Relaxed surfaces of ZnZr4N3 (P63/mmc)

Miller indices refer to the conventional cell with roughly a = 3.3 Å, c = 24.6 Å. A slab's termination, or an adsorbate's site, needn't be the most stable one. Unless it was free, the lattice is the bulk crystal's, which may come from another functional.

A (10-14) slab (42 N, 14 Zn and 56 Zr atoms), relaxed in r2SCAN:
112
Lattice="3.2584 0 0 0 27.0492 0 0 0 32.6702" pbc="T T F"
Zr 1.629 0.794 7.771
Zr 0 3.481 7.802
Zr 0 16.815 7.838
N 1.629 15.34 7.92
Zr 0 13.811 8.403
N 1.629 12.207 8.606
N 0 23.028 8.703
N 1.629 26.05 8.852
N 0 1.673 9.005
Zr 0 10.669 9.045
N 1.629 9.106 9.168
Zn 1.629 5.185 9.478
Zn 1.629 18.669 9.53
Zr 0 7.62 9.572
Zr 0 21.231 9.592
Zr 1.629 24.012 9.569
Zr 1.629 15.79 10.223
Zr 0 26.774 10.173
Zr 1.629 2.432 10.387
N 0 14.192 10.511
Zr 1.629 12.68 10.918
N 1.629 22.007 10.933
N 0 11.082 11.157
N 0 24.743 11.221
Zr 1.629 9.443 11.501
Zn 0 17.78 11.491
N 1.629 0.516 11.585
N 0 7.89 11.791
Zr 1.629 6.38 12.143
Zr 1.629 20.029 12.147
Zn 0 3.977 12.223
Zr 0 22.753 12.319
Zr 0 14.63 12.727
Zr 1.629 25.587 12.683
Zr 0 1.214 12.977
N 1.629 13.105 13.134
Zn 1.629 16.918 13.291
Zr 0 11.536 13.449
N 0 20.832 13.497
N 1.629 9.942 13.775
N 1.629 23.558 13.779
Zr 0 8.322 14.052
N 0 26.335 14.101
N 1.629 6.775 14.384
Zr 0 18.865 14.625
Zn 1.629 2.851 14.724
Zr 0 5.274 14.767
Zr 1.629 21.535 14.905
Zr 0 24.381 15.209
Zr 1.629 13.516 15.329
Zn 0 15.968 15.374
Zr 1.629 0.004 15.503
N 0 11.983 15.668
Zr 1.629 10.43 16.03
N 1.629 19.584 16.05
N 0 8.814 16.335
N 0 22.339 16.335
Zr 1.629 7.199 16.64
N 1.629 25.094 16.62
N 0 5.646 17.002
Zr 1.629 17.624 17.167
Zn 0 1.661 17.296
Zr 1.629 4.112 17.341
Zr 0 20.297 17.461
Zr 1.629 23.143 17.765
Zr 0 12.354 17.904
Zn 1.629 14.778 17.946
Zr 0 25.813 18.045
N 1.629 10.854 18.286
Zr 0 9.307 18.618
N 0 18.343 18.569
N 1.629 7.687 18.895
N 1.629 21.12 18.891
Zr 0 6.093 19.221
N 0 23.846 19.173
Zn 1.629 0.711 19.38
N 1.629 4.524 19.536
Zr 0 16.414 19.693
Zr 0 2.998 19.944
Zr 1.629 19.091 19.988
Zn 0 13.652 20.448
Zr 0 21.925 20.351
Zr 1.629 11.249 20.527
Zr 1.629 24.649 20.523
N 0 9.739 20.879
N 1.629 17.113 21.085
Zr 1.629 8.186 21.169
Zn 0 26.898 21.179
N 0 19.935 21.449
N 0 6.547 21.513
N 1.629 22.671 21.737
Zr 1.629 4.949 21.752
N 0 3.436 22.16
Zr 1.629 15.197 22.283
Zr 1.629 1.839 22.447
Zr 0 17.904 22.497
Zr 0 10.009 23.099
Zr 1.629 20.666 23.101
Zr 0 23.447 23.078
Zn 1.629 26.009 23.14
Zn 1.629 12.444 23.192
N 1.629 8.523 23.502
Zr 0 6.96 23.626
N 0 15.956 23.665
N 1.629 18.628 23.818
N 0 21.65 23.967
N 1.629 5.422 24.064
Zr 0 3.817 24.267
Zr 0 0.814 24.832
N 1.629 2.289 24.75
Zr 0 14.148 24.868
Zr 1.629 16.835 24.899

A (10-19) slab (36 N, 12 Zn and 48 Zr atoms), relaxed in r2SCAN with the first 34 atoms held:
96
Lattice="3.2584 0 0 1.6292 35.3447 0 0 0 26.6289" pbc="T T F"
Zr 3.258 19.366 11.279
N 1.629 31.289 11.425
Zr 1.629 7.868 11.571
N 3.258 9.416 11.819
Zr 1.629 28.991 11.756
Zr 1.629 10.981 12.083
N 1.629 26.751 12.146
Zn 1.629 21.608 12.243
Zr 1.629 0.68 12.26
N 3.258 12.603 12.406
Zn 1.629 3.598 12.57
Zr 1.629 24.526 12.553
Zr 1.629 14.225 12.73
N 3.258 33.801 12.667
N 3.258 15.79 12.994
Zr 3.258 31.56 13.057
Zr 1.629 17.339 13.241
N 3.258 29.262 13.388
Zr 3.258 5.84 13.534
Zr 3.258 26.964 13.718
N 1.629 7.389 13.781
Zr 3.258 8.953 14.045
N 3.258 24.723 14.108
Zn 3.258 19.581 14.205
Zr 1.629 33.997 14.223
N 1.629 10.576 14.369
Zn 3.258 1.57 14.532
Zr 3.258 22.499 14.515
N 1.629 31.773 14.63
Zr 3.258 12.198 14.692
N 1.629 13.763 14.957
Zr 1.629 29.532 15.02
Zr 3.258 15.311 15.204
N 1.629 27.234 15.35
Zr 1.629 11.98 7.745
N 1.629 35.032 7.699
N 3.258 13.516 7.881
Zr 1.629 33.023 7.984
Zr 1.629 4.471 8.294
Zr 1.629 15.019 8.327
N 1.629 30.745 8.396
N 3.258 16.593 8.473
Zr 1.629 28.667 8.645
Zn 1.629 7.38 8.839
Zr 1.629 0.306 8.869
N 1.629 2.541 8.909
Zr 1.629 18.151 8.882
N 3.258 19.75 8.924
Zr 1.629 21.164 9.241
Zn 1.629 24.356 9.469
N 3.258 33.279 9.463
Zr 3.258 9.856 9.567
Zr 3.258 30.987 9.81
N 1.629 11.416 9.861
Zr 3.258 12.968 10.155
N 3.258 28.77 10.167
Zr 3.258 2.694 10.321
N 1.629 14.625 10.442
N 3.258 0.478 10.635
Zn 3.258 5.623 10.55
Zr 3.258 26.534 10.559
Zr 3.258 16.232 10.801
Zn 3.258 22.958 10.773
N 1.629 17.797 11.036
Zr 1.629 33.601 11.069
Zr 1.629 3.779 15.525
N 3.258 5.368 15.746
Zr 1.629 24.955 15.755
Zn 1.629 0.238 15.998
Zr 1.629 6.939 15.974
N 1.629 22.703 16.094
Zr 3.258 31.987 16.23
N 3.258 8.548 16.333
Zn 1.629 17.541 16.254
Zr 1.629 20.487 16.481
Zr 1.629 10.209 16.619
N 3.258 29.737 16.605
N 3.258 11.762 16.915
Zr 3.258 27.501 16.951
Zr 1.629 13.325 17.208
N 3.258 25.247 17.324
Zn 1.629 34.172 17.295
Zr 3.258 2.004 17.561
Zr 3.258 22.873 17.643
N 1.629 3.427 17.874
Zr 3.258 5.023 17.903
Zn 3.258 15.814 17.93
N 3.258 20.676 17.904
Zr 1.629 29.821 18.116
N 1.629 6.584 18.302
Zr 3.258 8.158 18.447
N 1.629 27.704 18.417
Zr 3.258 18.739 18.497
Zr 1.629 25.6 18.78
N 1.629 9.662 18.892
Zr 3.258 11.197 19.029

A (10-16) slab (30 N, 10 Zn and 40 Zr atoms), relaxed in r2SCAN:
80
Lattice="3.2584 0 0 0 29.8482 0 0 0 25.8507" pbc="T T F"
Zr 1.629 0.433 7.731
N 0 25.393 7.832
N 0 16.39 8.019
Zr 0 3.096 8.142
Zn 0 6.085 8.053
Zr 1.629 17.859 8.115
N 0 10.064 8.273
N 0 13.207 8.255
Zr 1.629 14.813 8.31
Zr 1.629 8.54 8.448
Zr 1.629 11.626 8.432
Zr 0 23.493 8.436
N 1.629 28.341 8.504
Zr 1.629 26.208 8.873
N 0 1.111 9.108
Zn 0 19.699 9.643
N 1.629 24.018 9.854
Zr 0 28.841 9.917
Zn 1.629 4.538 10.11
Zr 0 16.486 10.358
N 1.629 14.892 10.49
Zr 1.629 1.643 10.591
Zr 0 10.017 10.632
N 1.629 11.696 10.587
Zr 0 13.328 10.62
N 0 26.657 10.614
Zr 0 6.879 10.749
N 1.629 8.438 10.674
Zr 1.629 21.804 10.658
Zn 1.629 18.621 11.314
Zr 0 24.475 11.351
N 1.629 29.366 11.432
N 0 22.395 12.164
Zr 1.629 27.226 12.182
Zn 0 2.865 12.731
Zr 1.629 14.966 12.76
Zr 1.629 8.472 12.938
N 0 10.122 12.925
Zr 1.629 11.772 12.912
N 0 13.392 12.885
Zr 0 20.281 12.916
N 1.629 25.046 12.925
Zr 0 29.812 12.935
N 0 6.853 12.966
Zr 1.629 5.278 13.091
Zn 0 17.379 13.12
Zr 1.629 22.866 13.669
N 0 27.697 13.687
N 1.629 20.726 14.418
Zn 1.629 1.623 14.537
Zr 0 25.618 14.5
Zr 0 13.365 15.102
Zr 0 6.916 15.231
Zr 0 10.227 15.219
N 1.629 11.806 15.177
N 0 23.435 15.237
Zr 1.629 28.288 15.192
N 1.629 8.548 15.264
Zr 1.629 18.601 15.26
N 1.629 5.352 15.361
Zr 0 3.758 15.492
Zn 1.629 15.707 15.74
Zr 0 21.252 15.934
N 1.629 26.074 15.996
Zn 0 0.545 16.208
N 0 19.133 16.743
Zr 1.629 23.885 16.978
N 1.629 21.751 17.347
Zr 1.629 8.618 17.419
Zr 1.629 11.704 17.402
Zr 0 26.599 17.415
Zr 1.629 5.431 17.54
N 0 7.038 17.595
N 0 10.18 17.578
Zr 1.629 2.385 17.735
Zr 0 17.148 17.708
N 0 3.854 17.832
Zn 0 14.16 17.797
N 0 24.699 18.019
Zr 1.629 19.811 18.119

A (10-17) slab (30 N, 10 Zn and 40 Zr atoms), relaxed in r2SCAN with the first 32 atoms held:
80
Lattice="3.2584 0 0 1.6292 31.5347 0 0 0 25.7516" pbc="T T F"
Zr 3.258 19.662 10.799
Zn 3.258 16.728 10.855
N 1.629 24.464 11.039
Zn 1.629 0.666 11.222
Zr 3.258 29.267 11.278
Zr 1.629 22.225 11.653
Zr 3.258 3.011 11.899
N 1.629 4.578 11.952
Zr 3.258 6.163 12.019
N 3.258 27.111 11.958
N 1.629 7.813 12.138
Zr 3.258 9.463 12.257
N 1.629 11.049 12.325
N 1.629 20.05 12.318
Zr 3.258 12.616 12.377
Zr 3.258 24.936 12.624
Zr 1.629 17.894 12.999
Zn 1.629 14.96 13.055
N 3.258 22.697 13.238
Zn 1.629 30.433 13.421
Zr 1.629 27.499 13.477
Zr 3.258 20.458 13.852
Zr 1.629 1.243 14.099
N 3.258 2.81 14.151
Zr 1.629 4.396 14.219
N 1.629 25.343 14.158
N 3.258 6.046 14.338
Zr 1.629 7.695 14.457
N 3.258 9.281 14.525
N 3.258 18.283 14.518
Zr 1.629 10.848 14.577
Zr 1.629 23.168 14.824
N 1.629 8.177 7.542
Zr 3.258 6.628 7.589
N 1.629 11.307 7.742
N 3.258 30.303 7.687
Zr 3.258 9.73 7.793
N 1.629 14.518 7.828
Zr 3.258 12.911 7.964
Zr 3.258 15.963 7.969
N 1.629 23.344 8.158
Zr 3.258 28.315 8.337
Zr 1.629 21.4 8.672
Zr 1.629 30.934 8.75
N 3.258 26.227 9.018
Zn 1.629 18.094 9.056
Zr 3.258 24.09 9.237
Zn 3.258 2.285 9.253
Zr 1.629 4.765 9.658
N 1.629 28.858 9.738
N 3.258 6.339 9.771
Zr 1.629 7.904 9.861
N 3.258 9.589 9.935
Zr 1.629 11.235 10.095
N 3.258 12.816 10.142
N 3.258 21.865 10.107
Zr 1.629 14.415 10.177
Zr 1.629 26.633 10.427
Zn 3.258 29.25 15.062
Zr 3.258 16.13 15.259
Zn 3.258 13.183 15.419
N 1.629 20.939 15.414
Zr 3.258 25.789 15.69
Zr 1.629 18.725 16.063
Zr 3.258 2.738 16.342
N 3.258 23.571 16.338
Zr 1.629 31.232 16.339
N 1.629 1.145 16.477
Zr 3.258 5.929 16.511
N 1.629 4.336 16.55
Zn 1.629 28.049 16.562
Zr 3.258 9.015 16.737
N 1.629 7.476 16.799
N 1.629 16.565 16.761
Zr 3.258 21.285 16.988
Zn 1.629 11.484 17.302
Zr 1.629 14.502 17.548
N 3.258 19.193 17.506
Zr 1.629 23.915 17.748
Zr 3.258 17.185 18.159

A (10-18) slab (30 N, 10 Zn and 40 Zr atoms), relaxed in r2SCAN with the first 31 atoms held:
80
Lattice="3.2584 0 0 0 33.3748 0 0 0 25.0986" pbc="T T F"
N 1.629 16.196 10.671
N 1.629 32.884 10.671
Zr 0 1.147 10.898
N 1.629 2.725 11.07
Zr 1.629 13.922 11.136
Zr 0 4.285 11.226
Zr 0 20.973 11.226
Zn 0 23.904 11.363
N 1.629 11.708 11.657
N 0 18.776 11.763
Zn 1.629 6.58 12.056
Zr 1.629 9.511 12.194
Zr 1.629 26.199 12.194
Zr 0 16.562 12.284
N 0 27.759 12.35
Zr 1.629 29.337 12.521
N 0 14.288 12.749
N 0 30.975 12.749
Zr 1.629 32.613 12.977
N 0 0.816 13.148
Zr 0 12.013 13.214
Zr 1.629 2.376 13.304
Zr 1.629 19.064 13.304
Zn 1.629 21.995 13.442
N 0 9.799 13.735
N 1.629 16.868 13.841
Zn 0 4.671 14.135
Zr 0 7.603 14.272
Zr 0 24.29 14.272
Zr 1.629 14.654 14.362
N 1.629 25.85 14.428
N 1.629 15.252 7.748
N 0 22.241 7.71
Zr 1.629 13.291 8.122
Zr 1.629 30.077 8.131
Zr 0 20.215 8.23
N 0 31.626 8.172
Zr 1.629 33.152 8.525
N 0 1.358 8.576
N 0 18.082 8.769
Zr 1.629 22.801 8.812
Zr 1.629 2.943 8.893
N 0 4.54 8.855
Zr 0 15.94 8.87
Zr 1.629 5.973 9.088
Zn 1.629 9.173 9.083
Zn 1.629 25.648 9.505
N 0 13.641 9.599
N 1.629 20.666 9.662
Zr 0 11.343 10.109
Zr 0 28.092 10.079
Zr 1.629 18.405 10.204
N 1.629 29.656 10.289
Zn 0 7.861 10.496
Zr 0 31.22 10.475
Zr 0 27.437 14.576
N 1.629 12.387 14.798
N 1.629 29.056 14.821
Zn 0 20.704 15.001
Zr 0 30.725 15.025
N 1.629 32.295 15.204
Zr 1.629 10.129 15.298
Zr 0 0.486 15.438
Zr 0 17.207 15.397
N 1.629 7.929 15.818
N 0 14.952 15.902
Zn 1.629 2.917 16.033
Zr 1.629 5.829 16.437
Zr 0 12.622 16.392
Zn 1.629 19.405 16.418
Zr 1.629 22.598 16.406
N 0 24.033 16.634
Zr 1.629 25.631 16.6
N 0 10.496 16.766
N 0 27.212 16.911
Zr 1.629 28.789 16.968
Zr 0 8.445 17.272
Zr 1.629 15.196 17.328
N 0 30.312 17.331
Zr 1.629 31.857 17.362

A (10-18) slab (30 N, 10 Zn and 40 Zr atoms), relaxed in r2SCAN with the first 30 atoms held:
80
Lattice="3.2584 0 0 0 33.3748 0 0 0 25.2859" pbc="T T F"
Zr 0 12.6 10.792
N 1.629 14.177 10.964
Zr 1.629 25.374 11.03
Zr 0 15.737 11.12
Zr 0 32.425 11.12
Zn 0 1.981 11.257
N 1.629 23.16 11.551
N 0 30.229 11.657
Zn 1.629 18.032 11.95
Zr 1.629 4.276 12.088
Zr 1.629 20.964 12.088
N 0 5.836 12.244
Zr 0 28.015 12.178
Zr 1.629 7.414 12.415
N 0 9.053 12.643
N 0 25.74 12.643
Zr 1.629 10.691 12.871
N 0 12.269 13.042
Zr 0 23.465 13.108
Zr 1.629 13.829 13.198
Zr 1.629 30.516 13.198
Zn 1.629 0.073 13.336
N 0 21.251 13.629
N 1.629 28.32 13.735
Zn 0 16.124 14.029
Zr 0 2.368 14.166
Zr 0 19.055 14.166
N 1.629 3.928 14.322
Zr 1.629 26.106 14.256
Zr 0 5.505 14.494
N 0 0.297 7.593
Zr 1.629 8.161 8.027
N 0 9.711 8.063
Zr 1.629 24.814 8.062
Zr 0 31.646 8.129
Zr 1.629 11.237 8.416
N 0 12.814 8.469
N 0 29.486 8.64
Zr 1.629 0.86 8.695
Zr 1.629 14.401 8.786
N 0 15.998 8.756
Zr 1.629 17.431 8.987
Zn 1.629 20.619 8.972
Zr 0 27.38 8.984
Zn 1.629 3.716 9.398
N 0 25.063 9.499
N 1.629 32.11 9.553
Zr 0 6.171 9.971
Zr 0 22.815 9.982
Zr 1.629 29.854 10.089
N 1.629 7.733 10.185
Zr 0 9.3 10.368
Zn 0 19.323 10.39
N 1.629 10.971 10.562
N 1.629 27.634 10.6
N 1.629 7.134 14.724
N 1.629 23.846 14.686
Zr 0 8.805 14.918
Zn 0 32.157 14.895
N 1.629 10.372 15.101
Zr 1.629 21.626 15.197
Zr 0 11.934 15.315
Zr 0 28.665 15.304
N 1.629 19.37 15.733
N 0 26.417 15.787
Zn 1.629 14.389 15.887
Zr 1.629 0.674 16.299
Zr 0 24.1 16.302
Zn 1.629 30.86 16.314
N 0 2.107 16.53
Zr 1.629 3.704 16.5
Zr 1.629 17.245 16.591
N 0 21.994 16.646
N 0 5.291 16.816
Zr 1.629 6.868 16.87
N 0 8.394 17.223
Zr 0 19.834 17.157
Zr 1.629 26.666 17.223
Zr 1.629 9.944 17.259
N 0 17.808 17.693

A (1 0 -1 10) slab (36 N, 12 Zn and 48 Zr atoms), relaxed in r2SCAN with the first 37 atoms held:
96
Lattice="3.2584 0 0 0 37.4238 0 0 0 25.8484" pbc="T T F"
N 1.629 7.049 10.934
Zr 1.629 17.014 10.917
Zr 0 35.726 10.917
N 0 33.483 11.207
Zr 0 8.598 11.28
Zn 0 1.2 11.38
Zr 0 31.225 11.479
N 1.629 10.201 11.689
N 0 28.913 11.689
Zr 0 26.601 11.898
Zn 0 19.202 11.997
Zr 0 11.804 12.097
N 0 24.342 12.17
N 1.629 13.353 12.443
Zr 1.629 3.388 12.46
Zr 0 22.1 12.46
N 0 4.921 12.788
Zr 0 14.886 12.771
Zr 1.629 33.598 12.771
Zr 1.629 6.47 13.134
N 1.629 31.355 13.061
Zn 1.629 36.496 13.233
Zr 1.629 29.097 13.332
N 0 8.073 13.542
N 1.629 26.785 13.542
Zr 1.629 24.473 13.752
Zn 1.629 17.074 13.851
Zr 1.629 9.676 13.95
N 1.629 22.215 14.024
Zr 0 1.26 14.313
N 0 11.225 14.296
Zr 1.629 19.972 14.313
N 1.629 2.793 14.641
Zr 1.629 12.758 14.624
Zr 0 31.47 14.624
N 0 29.228 14.914
Zr 0 4.342 14.987
N 0 37.347 7.56
Zn 0 5.43 7.85
Zr 0 12.958 7.815
Zr 0 35.272 7.858
N 1.629 14.415 7.956
N 0 33.03 8.115
Zr 0 30.891 8.34
Zr 0 15.951 8.47
N 1.629 17.56 8.596
N 0 28.568 8.624
Zr 1.629 0.375 8.714
Zr 1.629 7.645 8.787
Zr 0 26.479 8.757
N 0 9.135 9.004
Zr 0 18.931 8.982
N 1.629 35.582 9.33
Zr 1.629 10.615 9.437
Zn 0 22.116 9.362
Zn 1.629 3.26 9.61
Zr 1.629 33.272 9.587
N 0 12.31 9.833
N 1.629 31.007 9.843
Zr 1.629 28.742 10.048
Zr 1.629 13.894 10.285
N 1.629 26.494 10.293
Zr 0 5.47 10.612
N 0 15.469 10.624
Zn 1.629 20.648 10.598
Zr 1.629 24.225 10.558
Zn 0 35.14 14.537
Zr 0 26.899 15.204
N 1.629 5.957 15.399
N 0 24.608 15.376
Zr 0 22.319 15.644
Zr 0 7.595 15.776
Zn 0 14.929 15.801
N 0 20.075 15.893
N 1.629 9.129 16.137
Zr 0 17.872 16.21
Zr 1.629 36.783 16.351
Zr 0 10.676 16.542
Zr 1.629 29.21 16.453
N 0 0.835 16.595
Zr 1.629 2.398 16.784
N 1.629 26.951 16.784
Zr 1.629 24.617 16.985
Zn 1.629 31.847 16.96
N 1.629 22.49 17.125
Zr 0 34.14 17.1
N 0 3.908 17.289
Zr 1.629 20.267 17.339
Zn 1.629 13.115 17.374
Zr 1.629 5.469 17.501
N 1.629 17.978 17.632
N 1.629 35.189 17.663
N 0 6.951 18.017
Zr 1.629 16.01 18.1
Zr 1.629 8.472 18.235
Zr 0 27.08 18.193
